Relaxed surfaces of Cs2GaBTe5 (P-1)

Miller indices refer to the conventional cell with roughly a = 7.8 Å, b = 7.8 Å, c = 13.6 Å, alpha = 104.2°, beta = 104.2°, gamma = 60.1°. A slab's termination, or an adsorbate's site, needn't be the most stable one. Unless it was free, the lattice is the bulk crystal's, which may come from another functional.

A (010) slab (4 B, 8 Cs, 4 Ga and 20 Te atoms), relaxed in r2SCAN+rVV10:
36
Lattice="7.7862 0 0 3.1078 13.1933 0 0 0 28.3664" pbc="T T F"
Te 7.191 11.956 8.124
Cs 3.316 12.075 8.935
Cs 1.67 5.605 8.973
Te 7.965 9.572 9.306
Te 5.608 4.652 9.597
Te 4.421 8.369 9.811
Te 2.245 1.94 10.293
Ga 6.846 12.972 10.533
B 5.225 6.476 10.845
B 6.291 9.305 10.771
Ga 4.541 2.881 11.193
Te 5.967 0.7 11.57
Te 7.114 7.399 11.778
Te 5.821 11.09 12.06
Te 3.521 6.344 12.29
Cs 9.794 10.06 12.861
Cs 8.17 3.679 13.205
Te 4.251 3.974 13.576
Te 3.569 13.142 14.79
Cs 4.328 0.243 15.162
Cs 5.812 7.055 15.506
Te 4.299 10.771 16.076
Te 1.999 6.025 16.306
Te 8.492 9.716 16.588
Te 6.531 3.222 16.797
Ga 7.957 1.04 17.173
B 2.594 10.639 17.522
B 9.315 7.811 17.595
Ga 8.76 4.143 17.834
Te 2.467 1.982 18.073
Te 3.398 8.746 18.555
Te 9.998 12.463 18.769
Te 7.641 7.543 19.061
Cs 4.504 5.04 19.431
Cs 6.15 11.51 19.393
Te 8.415 5.159 20.242

A (10-1) slab (4 B, 8 Cs, 4 Ga and 20 Te atoms), relaxed in r2SCAN+rVV10:
36
Lattice="7.9427 0 0 0.2824 13.9954 0 0 0 28.0658" pbc="T T F"
Te 3.593 5.233 8.206
Te 3.697 9.13 8.425
Cs 7.432 3.391 8.611
B 3.184 7.181 9.043
Te 2.728 1.337 9.878
Te 7.127 13.969 10.311
Ga 3.22 3.842 10.415
Cs 6.318 7.498 10.8
Te 2.307 7.49 11.003
Te 6.015 11.52 10.963
Cs 2.144 11.608 11.176
Ga 4.803 1.153 11.496
Te 1.24 4.973 11.724
Te 5.364 3.697 11.937
B 5.764 11.896 13.152
Cs 0.624 1.508 13.485
Te 4.82 9.871 13.706
Te 4.603 13.762 13.664
Te 7.931 7.794 14.402
Te 7.715 11.686 14.36
Cs 3.685 6.053 14.581
B 6.77 9.66 14.913
Te 6.888 3.864 16.129
Te 3.069 2.589 16.342
Ga 7.449 6.408 16.57
Cs 2.447 9.948 16.89
Te 2.002 0.071 17.063
Te 6.519 10.037 17.103
Cs 5.934 0.063 17.266
Ga 1.089 3.719 17.651
Te 5.407 7.587 17.755
Te 1.581 6.224 18.188
B 1.125 0.38 19.022
Cs 4.82 4.17 19.455
Te 0.895 12.427 19.641
Te 0.716 2.328 19.86

A (001) slab (2 B, 4 Cs, 2 Ga and 10 Te atoms), relaxed in r2SCAN+rVV10 with the first 8 atoms held:
18
Lattice="7.6704 0 0 3.6747 6.8644 0 0 0 27.8859" pbc="T T F"
Te 1.921 2.343 11.859
Cs 3.422 5.95 12.105
Ga 7.199 3.297 12.457
Te 7.369 5.811 13.235
Te 6.409 2.077 14.651
Ga 6.579 4.59 15.429
Cs 2.685 1.937 15.781
Te 4.186 5.544 16.026
Te 10.806 6.852 8.057
Cs 7.01 6.26 9.117
B 7.34 1.736 9.189
Te 1.601 2.879 9.187
Te 5.703 2.528 10.44
Te 8.074 5.359 17.446
Te 4.506 5.008 18.699
B 6.437 6.151 18.697
Cs 6.767 1.627 18.769
Te 2.972 1.036 19.829

A (10-2) slab (6 B, 12 Cs, 6 Ga and 30 Te atoms), relaxed in r2SCAN+rVV10:
54
Lattice="7.9427 0 0 -3.5764 17.6172 0 0 0 30.9572" pbc="T T F"
Te -0.322 5.272 8.391
Te 2.861 10.75 8.466
Te 0.78 14.551 8.661
Te 7.463 1.534 9.519
B 7.094 3.656 9.641
Ga 1.202 12.361 9.632
Te 1.96 8.529 9.864
Cs 5.94 8.494 10.098
Cs 5.015 13.799 10.081
Cs 3.538 0.149 10.4
Cs 2.313 4.564 11.14
Te 6.248 4.642 11.378
B 1.624 9.508 11.842
Te 0.271 11.322 11.768
Ga 7.11 1.022 12.08
Te 2.949 16.115 12.496
Te 5.172 2.565 12.962
Te 0.775 7.734 13.015
Te 3.576 9.815 13.025
Te -0.908 14.965 13.268
Te 1.329 1.397 13.521
Ga -2.895 16.505 14.049
B 2.723 8.028 14.208
Te 3.922 6.132 14.393
Te -1.958 12.926 14.864
Cs 2.058 13.052 14.993
Cs -0.301 4.568 15.225
Cs 0.809 17.546 15.732
Cs -1.55 9.062 15.964
Te 2.466 9.188 16.093
Te 4.529 15.982 16.565
B -2.215 14.086 16.749
Ga 3.402 5.609 16.908
Te 2.755 3.1 17.436
Te 1.416 7.149 17.69
Te 4.874 12.299 17.932
Te -0.267 14.38 17.942
Te 6.855 1.932 17.995
Te 5.501 5.999 18.462
Ga 4.916 3.474 18.878
B -1.117 12.606 19.115
Te 0.237 10.792 19.189
Te 2.202 17.472 19.579
Cs -1.805 17.55 19.818
Cs 0.546 4.348 20.557
Cs 3.435 8.315 20.876
Cs 2.51 13.62 20.859
Te -1.453 13.585 21.093
B 4.933 0.84 21.316
Ga -0.694 9.753 21.326
Te 4.563 2.963 21.438
Te -0.272 7.563 22.296
Te 5.589 11.364 22.491
Te 0.83 16.842 22.566
